Relaxed surfaces of Ti3BiTe (P4/nmm)

Miller indices refer to the conventional cell with roughly a = 3.6 Å, c = 16.7 Å. A slab's termination, or an adsorbate's site, needn't be the most stable one. Unless it was free, the lattice is the bulk crystal's, which may come from another functional.

A (001) slab (4 Bi, 4 Te and 12 Ti atoms), relaxed in r2SCAN:
20
Lattice="4.9946 0 0 0 4.989 0 0 0 29.958" pbc="T T F"
Bi 2.497 1.247 7.357
Bi 0 3.742 7.357
Ti 0 1.247 8.937
Ti 2.497 3.742 8.937
Ti 2.497 1.247 10.388
Ti 0 3.742 10.388
Ti 0 1.247 11.956
Ti 2.497 3.742 11.956
Te 2.497 1.247 13.258
Te 0 3.742 13.258
Te 0 1.247 16.7
Te 2.497 3.742 16.7
Ti 2.497 1.247 18.002
Ti 0 3.742 18.002
Ti 0 1.247 19.57
Ti 2.497 3.742 19.57
Ti 2.497 1.247 21.021
Ti 0 3.742 21.021
Bi 0 1.247 22.601
Bi 2.497 3.742 22.601
